Relaxed structures: OsSn on amorphous ZrO2

The learned potential PET-MAD made the oxide and the electrode by melting and quenching. DFT then relaxed the atoms toward forces of 0.1 eV/Å.

A periodic stack of oxide and electrode (O84Os30Sn29Zr42), relaxed in r2SCAN:
185
Lattice="10.5 0 0 0 10.5 0 0 0 27.5164" pbc="T T T"
Zr 6.814 7.965 0.166
Zr 8.082 1.316 0.451
Zr 4.223 10.004 0.48
Zr 3.862 2.87 0.676
O 0.427 4.823 0.744
O 7.267 9.967 0.899
O 7.477 3.29 1.02
O 1.976 2.14 1.244
O 6.081 6.148 1.179
Zr 9.975 6.428 1.204
O 9.854 2.27 1.393
O 5.067 8.421 1.401
O 2.4 9.727 1.391
O 8.268 7.771 1.717
O 4.796 1.099 1.812
O 2.547 6.978 1.848
O 10.474 10.136 1.926
O 4.21 4.314 2.042
Zr 4.42 6.688 2.383
O 7.894 1.147 2.63
O 8.886 5.199 2.579
Zr 8.548 9.528 2.595
Zr 0.961 1.394 2.791
Zr 8.408 3.202 2.896
O 10.49 7.272 3.142
Zr 1.787 8.419 3.059
Zr 5.893 0.775 3.652
O 6.322 2.904 3.849
O 3.727 8.188 3.775
O 6.827 9.505 3.793
O 2.669 2.396 3.902
O 10.216 2.612 3.898
Zr 4.194 3.885 4.032
O 1.574 10.351 4.045
O 5.369 5.773 4.136
O 2.814 5.299 4.341
Zr 9.186 6.138 4.365
O 9.365 9.662 4.503
O 8.387 4.136 4.836
O 4.316 0.261 4.859
O 7.807 7.209 5.331
O 1.593 8.029 5.364
O 6.979 0.933 5.585
O 0.052 5.428 5.622
Zr 3.728 8.881 5.694
Zr 2.858 1.6 5.761
O 4.544 2.851 5.8
Zr 7.678 9.491 5.817
Zr 10.302 3.226 5.878
Zr 5.873 6.492 5.93
Zr 0.473 9.803 5.899
Zr 6.932 3.053 5.961
O 0.693 1.365 6.07
Zr 2.082 5.725 6.062
O 5.753 8.604 6.248
O 1.821 3.675 6.348
O 3.845 6.834 6.401
O 2.541 10.188 6.694
O 6.338 4.792 6.782
O 8.675 2.785 6.975
O 9.353 9.411 6.981
Sn 6.812 10.229 9.076
Sn 9.799 3.455 9.327
Sn 2.943 4.604 9.269
Sn 0.111 6.339 9.268
Sn 3.427 1.481 9.613
Sn 9.893 0.573 9.937
Sn 5.52 6.736 9.893
Sn 6.02 3.807 9.963
Sn 8.278 8.147 10.421
Sn 2.717 8.357 10.42
Os 8.228 5.289 10.65
Os 5.757 1.275 10.94
Os 1.571 2.862 11.122
Os 1.704 0.179 11.375
Os 8.097 2.642 11.418
Os 1.79 5.782 11.432
Os 5.745 9.128 11.583
Os 10.042 6.871 12.017
Os 7.976 0.126 12.067
Os 10.282 4.21 12.137
Os 10.248 9.343 12.312
Os 4.279 6.968 12.435
Os 3.493 1.602 12.543
Os 6.921 6.909 12.538
Os 10.201 1.55 12.697
Os 5.882 3.099 12.791
Sn 3.343 4.247 12.887
Os 7.85 4.593 13.039
Os 3.676 9.557 13.001
Os 1.806 7.808 13.139
Os 5.729 0.537 13.322
Os 7.929 1.95 13.927
Os 1.469 10.413 13.923
Os 5.542 5.354 13.998
Sn 8.821 7.687 14.274
Sn 0.756 5.683 14.372
Os 9.251 10.314 14.48
Os 9.865 3.512 14.679
Sn 5.746 8.484 14.656
Sn 1.744 2.386 14.903
Os 3.29 6.151 15.028
Os 3.817 0.701 15.102
Os 3.041 8.615 15.293
Sn 5.552 2.676 15.512
Sn 7.905 5.091 15.742
Os 6.808 0.26 15.774
Os 5.359 5.12 16.556
Sn 0.885 9.993 16.585
Sn 9.132 1.714 16.665
Sn 8.495 8.921 16.989
Sn 2.815 4.392 17.161
Sn 1.242 7.08 17.229
Sn 4.694 9.963 17.386
Sn 10.163 4.458 17.531
Sn 4.086 7.188 17.745
Sn 2.764 1.473 17.943
Sn 7.346 6.199 18.319
Sn 7.15 0.733 18.564
Sn 5.481 3.21 18.687
O 1.056 3.175 20.64
O 2.428 6.041 20.655
O 5.381 3.449 20.863
O 3.951 9.043 21.04
O 9.806 6.098 21.119
O 8.524 1.94 21.15
O 7.756 8.369 21.247
Zr 0.884 4.998 21.419
O 10.168 10.339 21.503
Zr 7.982 10.251 21.556
O 6.178 0.679 21.786
Zr 10.429 1.984 21.765
Zr 3.541 7.235 21.771
O 3.326 1.706 21.951
Zr 7.024 3.041 22.051
Zr 4.325 0.009 22.335
Zr 3.822 3.585 22.398
Zr 8.461 6.817 22.376
O 4.694 5.737 22.484
O 7.481 4.916 22.619
O 10.052 3.707 22.728
O 2.161 4.703 23.034
O 2.021 7.86 22.965
Zr 0.601 9.502 23.127
O 9.775 8.033 23.356
O 5.511 3.398 23.494
O 4.585 8.594 23.633
O 0.087 1.113 23.679
O 6.841 7.394 23.686
O 7.962 10.136 23.659
O 2.505 10.209 23.725
O 7.851 2.29 23.884
O 5.05 0.608 24.309
Zr 5.915 5.742 24.254
O 9.102 5.941 24.375
O 3.282 2.946 24.487
Zr 9.076 3.949 24.543
Zr 6.358 9.199 24.696
Zr 2.956 8.049 24.874
O 3.876 6.202 24.969
Zr 9.118 0.68 25.103
Zr 2.266 4.857 25.148
Zr 2.836 1.096 25.176
O 0.134 9.456 25.187
Zr 5.884 2.311 25.262
O 7.108 4.261 25.331
O 1.37 6.789 25.337
O 0.43 4.128 25.444
Zr 9.734 7.483 25.514
O 7.985 8.56 25.92
O 7.135 0.98 26.096
O 9.218 2.544 26.215
O 6.156 6.512 26.165
O 1.265 1.234 26.362
O 2.741 9.474 26.364
O 5.4 9.124 26.458
O 4.184 1.268 26.728
O 5.33 3.532 26.875
O 2.585 3.826 26.906
O 9.478 0.166 27.068
O 8.624 6.125 27.159
Zr 0.554 3.09 27.337
Zr 6.881 4.899 27.347
O 0.123 7.961 27.449
Zr 0.832 9.854 27.408

A periodic stack of oxide and electrode (O84Os30Sn29Zr42), relaxed in r2SCAN:
185
Lattice="10.5 0 0 0 10.5 0 0 0 27.2172" pbc="T T T"
Zr 6.751 6.334 0.023
Zr 8.451 9.436 0.02
O 4.279 3.26 0.086
Zr 2.047 5.62 0.076
Zr 3.826 8.69 0.116
O 4.914 10.345 0.055
Zr 8.228 2.52 0.19
O 0.872 1.063 0.509
Zr 2.384 2.393 0.723
O 6.316 1.8 0.824
O 4.99 6.808 0.769
O 8.722 0.723 0.987
O 6.984 4.424 1.074
O 2.568 7.332 1.224
O 6.886 9.067 1.316
O 8.315 6.722 1.379
O 2.128 4.202 1.603
O 0.389 6.116 1.599
Zr 5.34 3.546 1.81
O 9.678 9.081 1.806
O 3.824 1.407 1.906
Zr 5.707 0.202 2.13
Zr 9.266 4.996 2.053
Zr 10.299 0.704 2.271
O 9.116 2.816 2.288
O 4.287 9.115 2.291
Zr 0.86 7.867 2.498
O 1.4 9.891 2.799
O 1.425 2.055 2.863
O 4.156 4.905 2.913
Zr 4.317 7.024 2.852
Zr 7.941 8.212 2.899
O 6.381 6.878 3.114
O 5.895 2.319 3.276
O 7.299 10.224 3.411
Zr 2.842 0.654 3.56
Zr 2.13 4.019 3.716
O 0.093 4.351 3.734
O 2.362 7.279 3.83
O 8.023 4.792 3.924
O 9.844 7.487 3.884
O 9.702 0.891 4.288
O 4.697 0.215 4.431
Zr 9.102 3.003 4.427
O 3.346 2.59 4.461
O 4.691 6.864 4.937
Zr 6.653 6.04 5.014
O 7.644 8.213 4.958
Zr 5.33 2.581 5.244
Zr 7.723 10.441 5.349
O 7.444 1.978 5.429
O 2.153 0.132 5.468
O 2.238 4.947 5.621
O 5.741 4.414 5.701
Zr 2.751 6.951 5.796
O 0.023 2.638 5.929
Zr 9.47 7.662 5.933
Zr 0.465 0.697 6.244
O 0.841 7.343 6.32
O 9.462 9.745 6.308
Zr 4.329 10.17 6.374
O 8.113 6.248 6.53
O 6.279 9.983 6.602
O 4.461 1.654 6.896
O 3.502 8.453 6.893
Sn 0.967 4.279 7.335
Sn 8.374 4.549 7.977
Sn 2.636 2.019 8.221
Sn 1.553 9.372 8.964
Sn 6.478 9.517 9.329
Sn 1.497 6.304 9.699
Sn 7.542 1.919 9.755
Sn 9.315 8.884 9.755
Sn 0.173 1.739 10.121
Sn 5.764 4.159 10.148
Sn 5.035 7.136 10.39
Sn 3.763 0.088 10.501
Sn 2.909 3.763 10.626
Sn 8.456 5.853 10.634
Os 2.641 8.071 11.405
Os 0.775 10.094 11.642
Os 10.45 7.358 11.706
Os 7.342 8.028 11.722
Sn 7.042 0.195 12.18
Os 2.231 1.797 12.326
Os 6.662 2.831 12.518
Os 6.347 5.465 12.529
Os 1.833 5.565 12.516
Sn 9.474 2.814 12.617
Os 4.922 9.073 12.597
Os 4.646 1.296 12.888
Os 4.077 6.555 12.981
Sn 9.285 9.258 13.267
Os 3.964 3.839 13.359
Os 2.585 9.957 13.398
Sn 9.785 5.716 13.668
Os 1.476 7.722 13.945
Os 1.33 3.539 13.981
Os 0.511 0.951 14.115
Os 6.436 7.657 14.089
Os 8.02 1.298 14.48
Os 7.711 4.134 14.52
Os 3.037 1.574 14.829
Os 3.933 8.211 14.906
Os 5.562 10.382 14.861
Os 5.702 2.503 14.952
Os 2.775 5.66 15.007
Os 5.431 5.558 15.076
Os 10.117 8.016 15.557
Os 7.742 9.053 15.601
Os 8.124 6.412 15.755
Os 1.77 9.766 15.751
Sn 9.823 2.995 15.904
Os 9.726 0.09 16.141
Sn 3.644 3.638 16.543
Sn 0.555 5.62 16.812
Sn 4.048 0.001 17.118
Sn 7.139 0.853 17.073
Sn 5.879 7.603 17.084
Sn 6.792 4.175 17.161
Sn 2.84 7.466 17.358
Sn 1.28 1.373 17.613
Sn 0.161 8.842 18.118
Sn 8.655 6.521 18.413
Zr 6.673 1.327 20.051
O 8.151 0.096 20.31
O 7.897 2.844 20.295
O 5.478 6.509 20.523
O 3.011 4.712 20.716
O 5.19 2.603 20.988
Zr 4.871 4.697 21.146
O 0.582 10.094 21.329
O 5.6 10.394 21.279
O 0.441 3.063 21.441
O 1.518 6.991 21.355
O 7.833 8.087 21.351
Zr 5.737 8.242 21.431
O 9.667 5.299 21.629
Zr 1.29 5.05 21.71
Zr 9.116 9.792 21.827
Zr 8.875 3.329 21.895
O 2.958 0.152 22.194
Zr 1.913 8.712 22.29
Zr 1.215 1.376 22.414
O 7.18 4.872 22.354
O 3.944 8.081 22.42
Zr 4.596 1.307 22.601
Zr 8.426 6.575 22.597
O 9.486 1.296 22.66
O 2.941 2.624 22.713
O 9.991 8.056 22.842
O 6.911 2.192 23
O 4.617 5.067 23.143
O 6.289 7.573 23.346
O 7.915 9.908 23.549
O 1.276 4.694 23.735
O 1.018 9.883 23.94
O 8.784 3.615 24.046
O 2.082 7.49 24.042
Zr 6.424 4.024 24.11
Zr 4.027 6.801 24.146
O 1.111 2.033 24.341
O 5.187 0.268 24.375
Zr 8.209 1.349 24.363
O 4.731 2.825 24.481
O 9.279 6.245 24.456
Zr 2.733 3.419 24.65
Zr 0.214 7.84 24.779
Zr 6.397 9.124 24.759
Zr 10.183 4.499 25.282
O 6.409 5.433 25.498
O 4.71 8.088 25.532
O 3.268 5.493 25.596
Zr 1.082 0.421 25.713
O 6.976 2.651 25.69
O 9.511 1.794 25.891
O 7.318 0.119 25.952
O 2.943 1.561 26.023
O 10.069 9.31 26.03
O 0.599 6.301 26.126
O 7.468 7.968 26.122
Zr 5.173 1.555 26.184
O 1.442 3.758 26.369
O 2.23 9.358 26.465
O 9.312 4.315 27.176

A periodic stack of oxide and electrode (O84Os30Sn29Zr42), relaxed in r2SCAN:
185
Lattice="10.5 0 0 0 10.5 0 0 0 27.4345" pbc="T T T"
O 4.752 2.521 0.057
Zr 7.143 5.696 0.362
Zr 3.933 7.344 0.422
Zr 8.969 9.067 0.392
O 2.744 0.494 0.551
Zr 10.021 4.073 0.589
O 5.065 9.078 0.579
O 8.699 2.311 0.747
O 1.286 2.738 0.83
O 2.156 8.258 1.025
O 0.148 10.47 1.14
Zr 6.619 2.282 1.165
O 0.952 5.225 1.237
O 7.526 7.801 1.215
O 5.423 6.364 1.403
O 10.06 7.871 1.612
O 3.415 4.003 1.842
O 6.464 4.217 1.767
O 5.472 0.827 1.879
O 8.661 5.352 1.899
O 8.088 10.204 1.855
Zr 2.11 9.919 2.185
Zr 6.174 9.428 2.326
Zr 1.273 6.776 2.387
Zr 9.529 1.214 2.514
O 10.028 3.26 2.738
O 3.398 6.88 2.658
Zr 4.696 5.154 2.883
Zr 1.805 3.169 2.963
O 7.597 2.076 3.115
Zr 8.573 7.262 3.05
O 1.128 1.037 3.232
O 3.961 9.616 3.234
Zr 7.985 4.084 3.46
O 6.56 7.956 3.66
O 3.442 2.25 3.791
O 2.01 4.989 3.833
O 10.407 6.564 3.826
O 1.52 8.628 3.791
O 5.907 4.028 4.112
O 6.419 10.497 4.275
O 9.417 0.875 4.509
O 7.97 5.827 4.476
Zr 3.62 7.802 4.65
O 8.913 8.524 4.607
Zr 4.369 0.757 4.659
O 4.517 5.963 4.832
O 1.026 2.979 5.235
Zr 0.896 0.956 5.336
Zr 7.542 1.457 5.267
O 8.277 3.409 5.435
Zr 0.23 7.883 5.438
O 2.735 0.282 5.629
Zr 6.96 8.731 5.616
O 5.548 2.022 5.841
Zr 1.558 4.912 5.792
O 2.122 7.037 5.79
O 4.918 8.81 5.763
Zr 5.039 4.11 5.977
O 0.254 9.719 6.336
O 10.295 5.969 6.402
Zr 8.22 5.402 6.475
O 7.749 10.402 6.61
O 3.168 4.283 6.68
O 7.646 7.275 6.777
O 6.429 4.738 7.132
Sn 9.537 0.193 7.878
Sn 9.432 4.766 9.365
Sn 0.11 8.656 9.712
Sn 7.235 6.923 9.78
Sn 4.777 0.935 9.862
Sn 3.726 8.364 9.883
Sn 1.751 2.45 10.092
Sn 7.293 9.793 10.425
Sn 2.704 5.49 10.508
Os 9.755 6.664 11.193
Sn 9.083 1.59 11.32
Sn 5.909 4.046 11.336
Os 5.213 6.775 11.64
Sn 1.815 9.986 11.632
Os 10.264 4.046 11.743
Os 5.011 9.531 12.092
Os 3.536 1.478 12.216
Os 9.466 9.467 12.155
Os 6.255 1.443 12.374
Os 2.286 3.555 12.544
Os 7.625 7.509 12.457
Os 1.168 5.987 12.873
Os 3.121 7.923 12.974
Os 8.33 3.226 13.392
Os 3.766 5.427 13.372
Os 9.059 5.638 13.378
Os 7.104 9.726 13.526
Os 6.444 5.365 13.635
Os 4.961 3.09 13.962
Sn 0.625 8.534 14.029
Os 5.445 7.707 14.12
Sn 9.496 0.704 14.208
Os 4.898 0.394 14.385
Sn 0.224 3.557 14.485
Sn 2.372 1.268 14.674
Os 7.043 1.535 15.035
Os 2.572 6.638 15.175
Os 2.716 3.829 15.329
Os 0.13 6.138 15.342
Sn 8.192 7.293 15.416
Os 3.179 9.171 15.422
Os 4.837 5.22 15.64
Os 7.173 4.054 15.667
Os 6.405 9.294 15.941
Os 0.793 10.262 16.134
Os 4.987 2.674 16.434
Sn 8.774 10.166 16.99
Os 6.328 6.71 17.087
Sn 9.368 4.525 17.233
Sn 0.646 2.206 17.331
Sn 4.506 0.224 17.385
Sn 3.825 7.462 17.523
Sn 0.874 7.721 17.469
Sn 7.408 2.072 17.772
Sn 2.959 3.735 18.01
Sn 5.813 4.424 18.428
Sn 6.628 8.975 18.734
Sn 8.572 6.732 18.81
Sn 1.747 10.279 18.766
O 0.252 0.536 20.111
O 0.65 4.383 20.722
O 8.058 5.47 20.671
O 4.39 9.199 20.873
O 3.243 2.381 21.022
O 4.023 5.577 21.126
O 1.995 7.6 21.118
Zr 2.532 4.158 21.279
Zr 6.116 5.37 21.257
Zr 3.473 0.443 21.389
O 6.034 7.316 21.545
O 7.807 0.289 21.589
Zr 9.864 0.958 21.733
O 8.619 2.717 21.65
Zr 9.52 4.574 21.75
Zr 6.34 9.406 21.809
Zr 3.832 7.503 21.945
O 5.354 0.789 22.183
O 6.249 3.941 22.624
O 10.042 6.397 22.594
Zr 0.723 7.969 22.566
Zr 7.02 1.947 22.694
O 10.104 9.651 22.701
O 0.672 2.147 22.791
O 2.431 10.024 22.752
O 2.375 4.448 23.264
O 4.884 8.725 23.427
O 7.45 8.837 23.496
O 2.447 7.474 23.633
O 9.593 4.191 23.835
O 4.881 6.131 23.807
O 8.538 1.056 24.02
O 7.523 6.018 24.263
Zr 0.948 3.33 24.354
Zr 9.058 9.539 24.547
O 6.618 2.505 24.61
Zr 3.075 9.415 24.618
Zr 6.228 7.606 24.663
O 10.335 7.922 24.652
Zr 6.047 4.476 24.811
Zr 9.59 6.033 24.841
Zr 3.053 5.906 24.963
O 4.405 0.137 25.34
O 1.045 5.291 25.274
O 4.158 4.181 25.4
O 1.462 10.172 25.531
O 2.144 2.424 25.8
O 3.76 7.819 25.809
Zr 8.159 1.98 25.906
O 7.98 8.434 26.001
O 10.137 2.764 26.114
O 9.404 0.144 26.334
O 5.942 6.293 26.276
O 7.151 3.857 26.631
Zr 0.894 1.028 26.845
O 9.119 5.587 26.793
O 6.77 0.941 26.959
O 3.083 5.667 27.065
Zr 4.682 0.476 27.224
Zr 3.119 3.601 27.248
